Relaxed structures from a DFT study of the reaction BCl3(g) → BCl2* + Cl* (dissociative adsorption) at the two atoms of one dimer (bare Si and bare Si) on otherwise H-covered Si(001)-2×1

They can include metastable forms and reference structures, such as a clean host or a free molecule. Learned potentials proposed many of the starting structures, and made any amorphous part.

A slab (BCl3H46Si112), relaxed in r2SCAN+rVV10 with the first 64 atoms held:
162
Lattice="15.3748 0 0 0 15.3748 0 0 0 25" pbc="T T F"
H 1.922 0.789 6
H 5.766 0.789 6
H 9.609 0.789 6
H 13.453 0.789 6
H 1.922 3.055 6
H 5.766 3.055 6
H 9.609 3.055 6
H 13.453 3.055 6
H 1.922 4.633 6
H 5.766 4.633 6
H 9.609 4.633 6
H 13.453 4.633 6
H 1.922 6.899 6
H 5.766 6.899 6
H 9.609 6.899 6
H 13.453 6.899 6
H 1.922 8.476 6
H 5.766 8.476 6
H 9.609 8.476 6
H 13.453 8.476 6
H 1.922 10.742 6
H 5.766 10.742 6
H 9.609 10.742 6
H 13.453 10.742 6
H 1.922 12.32 6
H 5.766 12.32 6
H 9.609 12.32 6
H 13.453 12.32 6
H 1.922 14.586 6
H 5.766 14.586 6
H 9.609 14.586 6
H 13.453 14.586 6
Si 1.922 1.922 6.968
Si 5.766 1.922 6.968
Si 9.609 1.922 6.968
Si 13.453 1.922 6.968
Si 1.922 5.766 6.968
Si 5.766 5.766 6.968
Si 9.609 5.766 6.968
Si 13.453 5.766 6.968
Si 1.922 9.609 6.968
Si 5.766 9.609 6.968
Si 9.609 9.609 6.968
Si 13.453 9.609 6.968
Si 1.922 13.453 6.968
Si 5.766 13.453 6.968
Si 9.609 13.453 6.968
Si 13.453 13.453 6.968
Si 0 1.922 8.327
Si 3.844 1.922 8.327
Si 7.687 1.922 8.327
Si 11.531 1.922 8.327
Si 0 5.766 8.327
Si 3.844 5.766 8.327
Si 7.687 5.766 8.327
Si 11.531 5.766 8.327
Si 0 9.609 8.327
Si 3.844 9.609 8.327
Si 7.687 9.609 8.327
Si 11.531 9.609 8.327
Si 0 13.453 8.327
Si 3.844 13.453 8.327
Si 7.687 13.453 8.327
Si 11.531 13.453 8.327
Si 3.876 0 9.685
Si 7.653 0 9.684
Si 11.564 0 9.685
Si 15.342 0 9.684
Si 3.874 3.843 9.683
Si 7.653 3.844 9.683
Si 11.564 3.844 9.685
Si 15.341 3.844 9.685
Si 3.876 7.687 9.684
Si 7.655 7.687 9.684
Si 11.567 7.687 9.684
Si 15.343 7.687 9.685
Si 3.874 11.531 9.684
Si 7.653 11.532 9.682
Si 11.566 11.531 9.684
Si 15.343 11.531 9.684
Si 1.921 -0.001 10.959
Si 9.607 0 10.957
Si 1.921 3.843 10.959
Si 9.608 3.843 10.957
Si 1.922 7.688 10.961
Si 9.612 7.688 10.956
Si 1.921 11.529 10.96
Si 9.609 11.534 10.954
Si 5.766 0 11.127
Si 13.454 0 11.125
Si 5.763 3.839 11.122
Si 13.452 3.846 11.129
Si 5.766 7.686 11.124
Si 13.455 7.688 11.128
Si 5.764 11.533 11.123
Si 13.456 11.531 11.127
Si 1.921 1.921 12.275
Si 9.606 1.922 12.272
Si 1.923 5.765 12.275
Si 9.611 5.767 12.274
Si 1.922 9.608 12.279
Si 9.618 9.611 12.267
Si 1.921 13.452 12.275
Si 9.608 13.453 12.274
Si 5.765 1.921 12.529
Si 13.454 1.922 12.526
Si 5.76 5.76 12.521
Si 13.456 5.769 12.535
Si 5.761 9.611 12.52
Si 13.461 9.61 12.529
Si 5.765 13.452 12.529
Si 13.454 13.453 12.528
Si 7.796 9.621 13.749
Si 0.109 1.921 13.769
Si 3.734 1.921 13.768
Si 7.797 1.923 13.771
Si 11.42 1.923 13.76
Si 7.79 5.747 13.758
Si 0.113 5.766 13.773
Si 3.736 5.763 13.769
Si 11.42 5.763 13.774
Si 0.112 9.606 13.778
Si 3.737 9.61 13.77
Si 11.428 9.618 13.761
Si 7.797 13.45 13.768
Si 0.11 13.451 13.77
Si 3.734 13.452 13.769
Si 11.421 13.455 13.766
Si 8.394 7.685 14.944
Si 0.718 -0.001 14.988
Si 3.126 -0.001 14.988
Si 10.814 0.003 14.984
Si 0.719 3.842 14.99
Si 3.127 3.842 14.99
Si 8.409 3.841 14.998
Si 10.818 3.837 14.993
Si 0.733 7.684 14.993
Si 3.14 7.686 14.989
Si 10.814 7.707 14.987
Si 0.719 11.53 14.993
Si 3.128 11.531 14.991
Si 8.408 11.528 14.989
Si 10.816 11.534 14.988
Si 8.406 15.373 14.987
H 0.182 -0.001 16.382
H 3.662 0 16.381
H 7.872 -0.001 16.381
H 11.351 0.006 16.377
H 0.182 3.842 16.383
H 3.664 3.843 16.383
H 7.867 3.849 16.388
H 11.368 3.807 16.378
H 0.219 7.672 16.393
H 3.675 7.685 16.381
H 0.183 11.532 16.387
H 3.665 11.532 16.383
H 7.865 11.519 16.379
H 11.347 11.541 16.382
B 11.547 7.638 16.852
Cl 7.583 7.71 16.864
Cl 12.845 8.711 17.335
Cl 10.937 6.478 18.006

A slab (BCl3H46Si112), relaxed in r2SCAN+rVV10 with the first 64 atoms held:
162
Lattice="15.3748 0 0 0 15.3748 0 0 0 25" pbc="T T F"
H 1.922 0.789 6
H 5.766 0.789 6
H 9.609 0.789 6
H 13.453 0.789 6
H 1.922 3.055 6
H 5.766 3.055 6
H 9.609 3.055 6
H 13.453 3.055 6
H 1.922 4.633 6
H 5.766 4.633 6
H 9.609 4.633 6
H 13.453 4.633 6
H 1.922 6.899 6
H 5.766 6.899 6
H 9.609 6.899 6
H 13.453 6.899 6
H 1.922 8.476 6
H 5.766 8.476 6
H 9.609 8.476 6
H 13.453 8.476 6
H 1.922 10.742 6
H 5.766 10.742 6
H 9.609 10.742 6
H 13.453 10.742 6
H 1.922 12.32 6
H 5.766 12.32 6
H 9.609 12.32 6
H 13.453 12.32 6
H 1.922 14.586 6
H 5.766 14.586 6
H 9.609 14.586 6
H 13.453 14.586 6
Si 1.922 1.922 6.968
Si 5.766 1.922 6.968
Si 9.609 1.922 6.968
Si 13.453 1.922 6.968
Si 1.922 5.766 6.968
Si 5.766 5.766 6.968
Si 9.609 5.766 6.968
Si 13.453 5.766 6.968
Si 1.922 9.609 6.968
Si 5.766 9.609 6.968
Si 9.609 9.609 6.968
Si 13.453 9.609 6.968
Si 1.922 13.453 6.968
Si 5.766 13.453 6.968
Si 9.609 13.453 6.968
Si 13.453 13.453 6.968
Si 0 1.922 8.327
Si 3.844 1.922 8.327
Si 7.687 1.922 8.327
Si 11.531 1.922 8.327
Si 0 5.766 8.327
Si 3.844 5.766 8.327
Si 7.687 5.766 8.327
Si 11.531 5.766 8.327
Si 0 9.609 8.327
Si 3.844 9.609 8.327
Si 7.687 9.609 8.327
Si 11.531 9.609 8.327
Si 0 13.453 8.327
Si 3.844 13.453 8.327
Si 7.687 13.453 8.327
Si 11.531 13.453 8.327
Si 3.876 0 9.685
Si 7.653 0 9.683
Si 11.564 0 9.684
Si 15.342 0 9.684
Si 3.875 3.844 9.684
Si 7.653 3.843 9.683
Si 11.566 3.844 9.684
Si 15.343 3.844 9.684
Si 3.876 7.687 9.684
Si 7.655 7.688 9.684
Si 11.567 7.688 9.684
Si 15.343 7.688 9.685
Si 3.874 11.532 9.683
Si 7.653 11.531 9.683
Si 11.564 11.53 9.685
Si 15.341 11.53 9.685
Si 1.921 0.001 10.959
Si 9.607 0 10.956
Si 1.921 3.845 10.96
Si 9.608 3.841 10.955
Si 1.922 7.687 10.961
Si 9.612 7.687 10.956
Si 1.921 11.531 10.959
Si 9.608 11.532 10.957
Si 5.765 0 11.127
Si 13.454 0 11.125
Si 5.764 3.842 11.123
Si 13.456 3.843 11.126
Si 5.766 7.688 11.124
Si 13.455 7.686 11.128
Si 5.763 11.535 11.123
Si 13.453 11.529 11.129
Si 1.921 1.923 12.275
Si 9.608 1.921 12.273
Si 1.922 5.766 12.279
Si 9.617 5.764 12.268
Si 1.923 9.61 12.275
Si 9.612 9.608 12.274
Si 1.921 13.454 12.275
Si 9.605 13.454 12.271
Si 5.765 1.923 12.529
Si 13.454 1.921 12.528
Si 5.761 5.764 12.522
Si 13.461 5.764 12.529
Si 5.76 9.614 12.522
Si 13.457 9.606 12.534
Si 5.765 13.453 12.529
Si 13.454 13.453 12.526
Si 0.109 1.924 13.77
Si 3.733 1.923 13.769
Si 7.797 1.925 13.768
Si 11.421 1.92 13.765
Si 0.112 5.769 13.778
Si 3.737 5.765 13.771
Si 7.796 5.754 13.751
Si 11.428 5.757 13.761
Si 0.114 9.609 13.773
Si 3.736 9.612 13.77
Si 7.791 9.628 13.758
Si 11.421 9.613 13.773
Si 0.109 13.453 13.769
Si 3.733 13.454 13.768
Si 7.797 13.452 13.77
Si 11.42 13.453 13.758
Si 8.397 7.691 14.946
Si 0.717 0.001 14.988
Si 3.126 0.001 14.988
Si 8.406 0.002 14.987
Si 0.718 3.844 14.993
Si 3.127 3.844 14.991
Si 8.408 3.846 14.99
Si 10.816 3.84 14.987
Si 0.731 7.69 14.994
Si 3.138 7.689 14.99
Si 10.817 7.669 14.986
Si 0.718 11.533 14.99
Si 3.127 11.533 14.99
Si 8.41 11.534 14.998
Si 10.818 11.539 14.992
Si 10.814 15.372 14.984
H 0.182 0 16.382
H 3.661 0.001 16.381
H 7.872 0.001 16.381
H 0.182 3.842 16.387
H 3.664 3.843 16.384
H 11.348 3.83 16.381
H 7.867 3.853 16.38
H 0.214 7.701 16.392
H 3.672 7.69 16.383
H 0.182 11.532 16.383
H 3.663 11.534 16.383
H 7.868 11.527 16.388
H 11.37 11.571 16.377
H 11.352 15.37 16.376
Cl 7.592 7.669 16.869
B 11.552 7.732 16.85
Cl 12.828 6.639 17.344
Cl 10.959 8.909 17.997
